Relaxed structures: P63mc AlN(10-10) on P-3m1 SrMg2Bi2(10-11)

6 cells of AlN(10-10) on 2 of SrMg2Bi2(10-11), with [0001] along [1-210]; the film is strained by −3.5% and −3.7% in the plane and +2.4% along its normal. The learned potential PET-MAD placed the film on the substrate, for up to three pairs of terminations. DFT then relaxed up to 6 Å on each side of the interface, with the rest of the substrate held and the rest of the film rigid, and the same atoms of each slab alone.

The interface (84 Al, 24 Bi, 24 Mg, 84 N and 12 Sr atoms), relaxed in r2SCAN+rVV10:
228
Lattice="4.7958 0 0 0 17.9195 0 0 0 53.76" pbc="T T F"
Mg 2.391 4.413 7.269
Mg 4.789 13.373 7.269
Bi 4.79 5.909 7.559
Bi 2.392 14.869 7.559
Sr 2.394 8.332 7.992
Sr 4.792 17.291 7.992
Bi 2.393 1.739 8.154
Bi 4.791 10.698 8.154
Mg 4.791 3.175 9.037
Mg 2.393 12.134 9.037
Mg 0.001 6.266 10.492
Mg 2.399 15.225 10.492
Bi 2.397 7.78 11.33
Bi 4.795 16.74 11.33
Sr 2.398 1.259 11.631
Sr 0 10.219 11.631
Bi 0 3.685 11.924
Bi 2.398 12.645 11.924
Mg 2.398 5.178 12.705
Mg 0 14.138 12.705
Mg 2.398 8.225 14.236
Mg 0 17.184 14.236
Bi 2.398 0.758 15.018
Bi 0 9.718 15.018
Sr 0 3.184 15.311
Sr 2.398 12.144 15.311
Bi 2.398 5.61 15.604
Bi 0 14.57 15.604
Mg 0 7.103 16.385
Mg 2.398 16.063 16.385
Mg 2.398 1.19 17.916
Mg 0 10.15 17.916
Bi 0 2.683 18.698
Bi 2.398 11.643 18.698
Sr 2.398 5.109 18.991
Sr 0 14.069 18.991
Bi 0 7.535 19.284
Bi 2.398 16.495 19.284
Mg 0 0.069 20.066
Mg 2.398 9.028 20.066
Mg 0 3.115 21.596
Mg 2.398 12.075 21.596
Bi 2.398 4.609 22.378
Bi 0 13.568 22.378
Sr 4.66 7.06 22.719
Sr 2.536 16.036 22.719
Bi 0.136 0.463 22.962
Bi 2.255 9.417 22.973
Mg 2.524 1.935 23.605
Mg 4.657 10.91 23.614
Mg 2.044 5.21 25.199
Mg 0.398 14.207 25.183
Bi 3.367 2.595 26.243
Bi 3.82 11.552 26.274
Bi 3.061 15.55 26.356
Bi 4.144 6.533 26.473
Sr 0.842 0.086 26.705
Sr 1.47 9.041 26.653
Mg 0.963 3.637 27.53
Mg 1.361 12.562 27.509
N 1.309 2.11 29.029
N 1.522 8.059 28.997
N 1.491 11.066 29.024
N 1.322 17.033 29.007
Al 3.154 2.097 29.056
N 1.438 4.974 29.057
Al 3.262 5.087 29.074
Al 3.339 7.991 29.101
Al 3.334 11.044 29.082
N 1.409 13.938 29.059
Al 3.239 14.052 29.096
Al 3.138 16.957 29.075
N 3.74 0.574 29.933
Al 0.949 6.542 29.901
Al 0.977 9.54 29.939
Al 0.859 15.499 29.907
Al 0.821 0.593 29.961
N 3.8 3.568 30.005
N 3.878 6.529 30.041
N 3.9 9.529 29.965
N 3.849 12.545 30.023
N 3.791 15.52 30.02
Al 0.87 3.554 30.1
Al 0.914 12.498 30.084
N 1.379 0.579 31.769
Al 3.242 0.573 31.778
Al 3.269 3.567 31.821
N 1.439 6.543 31.759
Al 3.297 6.546 31.817
N 1.452 9.537 31.768
Al 3.314 9.53 31.787
N 1.436 12.514 31.846
Al 3.29 12.523 31.828
N 1.396 15.504 31.755
Al 3.256 15.508 31.813
N 1.415 3.556 31.851
N 3.801 2.057 32.749
Al 0.909 8.037 32.725
Al 0.87 16.995 32.729
Al 0.868 2.052 32.762
Al 0.89 5.075 32.752
N 3.824 5.053 32.77
N 3.838 8.044 32.76
Al 0.901 11.008 32.756
N 3.834 11.02 32.757
Al 0.883 14.028 32.75
N 3.817 14.022 32.767
N 3.797 17.009 32.751
N 1.419 2.067 34.539
N 1.419 5.053 34.539
N 1.419 8.04 34.539
N 1.419 11.026 34.539
N 1.419 14.013 34.539
N 1.419 17 34.539
Al 3.282 2.067 34.555
Al 3.282 5.054 34.555
Al 3.282 8.04 34.555
Al 3.282 11.027 34.555
Al 3.282 14.013 34.555
Al 3.282 17 34.555
Al 0.884 0.573 35.497
N 3.817 0.574 35.513
Al 0.884 3.56 35.497
N 3.817 3.56 35.513
Al 0.884 6.547 35.497
N 3.817 6.547 35.513
Al 0.884 9.533 35.497
N 3.817 9.534 35.513
Al 0.884 12.52 35.497
N 3.817 12.52 35.513
Al 0.884 15.506 35.497
N 3.817 15.507 35.513
N 1.419 0.573 37.29
Al 3.282 0.574 37.306
N 1.419 3.56 37.29
Al 3.282 3.56 37.306
N 1.419 6.546 37.29
Al 3.282 6.547 37.306
N 1.419 9.533 37.29
Al 3.282 9.533 37.306
N 1.419 12.52 37.29
Al 3.282 12.52 37.306
N 1.419 15.506 37.29
Al 3.282 15.507 37.306
Al 0.884 2.067 38.248
Al 0.884 5.053 38.248
Al 0.884 8.04 38.248
Al 0.884 11.027 38.248
Al 0.884 14.013 38.248
Al 0.884 17 38.248
N 3.817 2.067 38.264
N 3.817 5.054 38.264
N 3.817 8.04 38.264
N 3.817 11.027 38.264
N 3.817 14.014 38.264
N 3.817 17 38.264
N 1.419 2.067 40.041
N 1.419 5.053 40.041
N 1.419 8.04 40.041
N 1.419 11.026 40.041
N 1.419 14.013 40.041
N 1.419 17 40.041
Al 3.282 2.067 40.056
Al 3.282 5.054 40.056
Al 3.282 8.04 40.056
Al 3.282 11.027 40.056
Al 3.282 14.013 40.056
Al 3.282 17 40.056
Al 0.884 0.573 40.999
N 3.817 0.574 41.015
Al 0.884 3.56 40.999
N 3.817 3.56 41.015
Al 0.884 6.547 40.999
N 3.817 6.547 41.015
Al 0.884 9.533 40.999
N 3.817 9.534 41.015
Al 0.884 12.52 40.999
N 3.817 12.52 41.015
Al 0.884 15.506 40.999
N 3.817 15.507 41.015
N 1.425 0.572 42.788
Al 3.29 0.573 42.814
N 1.425 3.559 42.788
Al 3.29 3.56 42.814
N 1.425 6.545 42.788
Al 3.29 6.546 42.814
N 1.425 9.532 42.788
Al 3.29 9.533 42.814
N 1.425 12.519 42.788
Al 3.29 12.519 42.814
N 1.425 15.505 42.788
Al 3.29 15.506 42.814
Al 0.87 2.066 43.71
Al 0.87 5.052 43.71
Al 0.87 8.039 43.71
Al 0.87 11.025 43.71
Al 0.87 14.012 43.71
Al 0.87 16.998 43.71
N 3.815 2.066 43.768
N 3.815 5.053 43.768
N 3.815 8.039 43.768
N 3.815 11.026 43.768
N 3.815 14.013 43.768
N 3.815 16.999 43.768
N 1.441 2.065 45.531
N 1.441 5.052 45.531
N 1.441 8.038 45.531
N 1.441 11.025 45.531
N 1.441 14.011 45.531
N 1.441 16.998 45.531
Al 3.299 2.066 45.631
Al 3.299 5.052 45.631
Al 3.299 8.039 45.631
Al 3.299 11.025 45.631
Al 3.299 14.012 45.631
Al 3.299 16.998 45.631
Al 0.762 0.572 46.279
Al 0.762 3.559 46.279
Al 0.762 6.546 46.279
Al 0.762 9.532 46.279
Al 0.762 12.519 46.279
Al 0.762 15.505 46.279
N 3.819 0.572 46.51
N 3.819 3.559 46.51
N 3.819 6.546 46.51
N 3.819 9.532 46.51
N 3.819 12.519 46.51
N 3.819 15.505 46.51

The strained slab of P63mc AlN(10-10) alone (84 Al and 84 N atoms), relaxed in r2SCAN+rVV10:
168
Lattice="4.7958 0 0 0 17.9195 0 0 0 30.72" pbc="T T F"
N 1.425 2.063 6.615
N 1.425 5.05 6.615
N 1.425 8.036 6.615
N 1.425 11.023 6.615
N 1.425 14.009 6.615
N 1.425 16.996 6.615
Al 3.163 2.063 6.851
Al 3.163 5.05 6.851
Al 3.163 8.036 6.851
Al 3.163 11.023 6.851
Al 3.163 14.009 6.851
Al 3.163 16.996 6.851
Al 0.904 0.57 7.492
Al 0.904 3.556 7.492
Al 0.904 6.543 7.492
Al 0.904 9.529 7.492
Al 0.904 12.516 7.492
Al 0.904 15.503 7.492
N 3.843 0.57 7.604
N 3.843 3.556 7.604
N 3.843 6.543 7.604
N 3.843 9.53 7.604
N 3.843 12.516 7.604
N 3.843 15.503 7.604
N 1.419 0.57 9.359
Al 3.272 0.57 9.421
N 1.419 3.557 9.359
Al 3.272 3.557 9.421
N 1.419 6.543 9.359
Al 3.272 6.543 9.421
N 1.419 9.53 9.359
Al 3.272 9.53 9.421
N 1.419 12.516 9.359
Al 3.272 12.516 9.421
N 1.419 15.503 9.359
Al 3.272 15.503 9.421
Al 0.894 2.063 10.315
N 3.823 2.063 10.349
Al 0.894 5.05 10.315
N 3.823 5.05 10.349
Al 0.894 8.037 10.315
N 3.823 8.037 10.349
Al 0.894 11.023 10.315
N 3.823 11.023 10.349
Al 0.894 14.01 10.315
N 3.823 14.01 10.349
Al 0.894 16.996 10.315
N 3.823 16.996 10.349
N 1.419 2.064 12.123
Al 3.282 2.064 12.138
N 1.419 5.05 12.123
Al 3.282 5.051 12.138
N 1.419 8.037 12.123
Al 3.282 8.037 12.138
N 1.419 11.023 12.123
Al 3.282 11.024 12.138
N 1.419 14.01 12.123
Al 3.282 14.01 12.138
N 1.419 16.997 12.123
Al 3.282 16.997 12.138
Al 0.884 0.57 13.081
N 3.817 0.571 13.096
Al 0.884 3.557 13.081
N 3.817 3.557 13.096
Al 0.884 6.544 13.081
N 3.817 6.544 13.096
Al 0.884 9.53 13.081
N 3.817 9.531 13.096
Al 0.884 12.517 13.081
N 3.817 12.517 13.096
Al 0.884 15.503 13.081
N 3.817 15.504 13.096
N 1.419 0.57 14.873
Al 3.282 0.571 14.889
N 1.419 3.557 14.873
Al 3.282 3.557 14.889
N 1.419 6.543 14.873
Al 3.282 6.544 14.889
N 1.419 9.53 14.873
Al 3.282 9.53 14.889
N 1.419 12.517 14.873
Al 3.282 12.517 14.889
N 1.419 15.503 14.873
Al 3.282 15.504 14.889
Al 0.884 2.064 15.832
N 3.817 2.064 15.847
Al 0.884 5.05 15.832
N 3.817 5.051 15.847
Al 0.884 8.037 15.832
N 3.817 8.037 15.847
Al 0.884 11.024 15.832
N 3.817 11.024 15.847
Al 0.884 14.01 15.832
N 3.817 14.011 15.847
Al 0.884 16.997 15.832
N 3.817 16.997 15.847
N 1.419 2.064 17.624
Al 3.282 2.064 17.64
N 1.419 5.05 17.624
Al 3.282 5.051 17.64
N 1.419 8.037 17.624
Al 3.282 8.037 17.64
N 1.419 11.023 17.624
Al 3.282 11.024 17.64
N 1.419 14.01 17.624
Al 3.282 14.01 17.64
N 1.419 16.997 17.624
Al 3.282 16.997 17.64
Al 0.884 0.57 18.583
N 3.817 0.571 18.598
Al 0.884 3.557 18.583
N 3.817 3.557 18.598
Al 0.884 6.544 18.583
N 3.817 6.544 18.598
Al 0.884 9.53 18.583
N 3.817 9.531 18.598
Al 0.884 12.517 18.583
N 3.817 12.517 18.598
Al 0.884 15.503 18.583
N 3.817 15.504 18.598
N 1.426 0.569 20.371
Al 3.29 0.57 20.397
N 1.426 3.556 20.371
Al 3.29 3.557 20.397
N 1.426 6.542 20.371
Al 3.29 6.543 20.397
N 1.426 9.529 20.371
Al 3.29 9.53 20.397
N 1.426 12.516 20.371
Al 3.29 12.516 20.397
N 1.426 15.502 20.371
Al 3.29 15.503 20.397
Al 0.87 2.062 21.293
Al 0.87 5.049 21.293
Al 0.87 8.036 21.293
Al 0.87 11.022 21.293
Al 0.87 14.009 21.293
Al 0.87 16.995 21.293
N 3.815 2.063 21.352
N 3.815 5.05 21.352
N 3.815 8.036 21.352
N 3.815 11.023 21.352
N 3.815 14.01 21.352
N 3.815 16.996 21.352
N 1.441 2.062 23.115
N 1.441 5.049 23.115
N 1.441 8.035 23.115
N 1.441 11.022 23.115
N 1.441 14.008 23.115
N 1.441 16.995 23.115
Al 3.3 2.062 23.215
Al 3.3 5.049 23.215
Al 3.3 8.036 23.215
Al 3.3 11.022 23.215
Al 3.3 14.009 23.215
Al 3.3 16.995 23.215
Al 0.762 0.569 23.862
Al 0.762 3.556 23.862
Al 0.762 6.543 23.862
Al 0.762 9.529 23.862
Al 0.762 12.516 23.862
Al 0.762 15.502 23.862
N 3.819 0.569 24.093
N 3.819 3.556 24.093
N 3.819 6.543 24.093
N 3.819 9.529 24.093
N 3.819 12.516 24.093
N 3.819 15.502 24.093
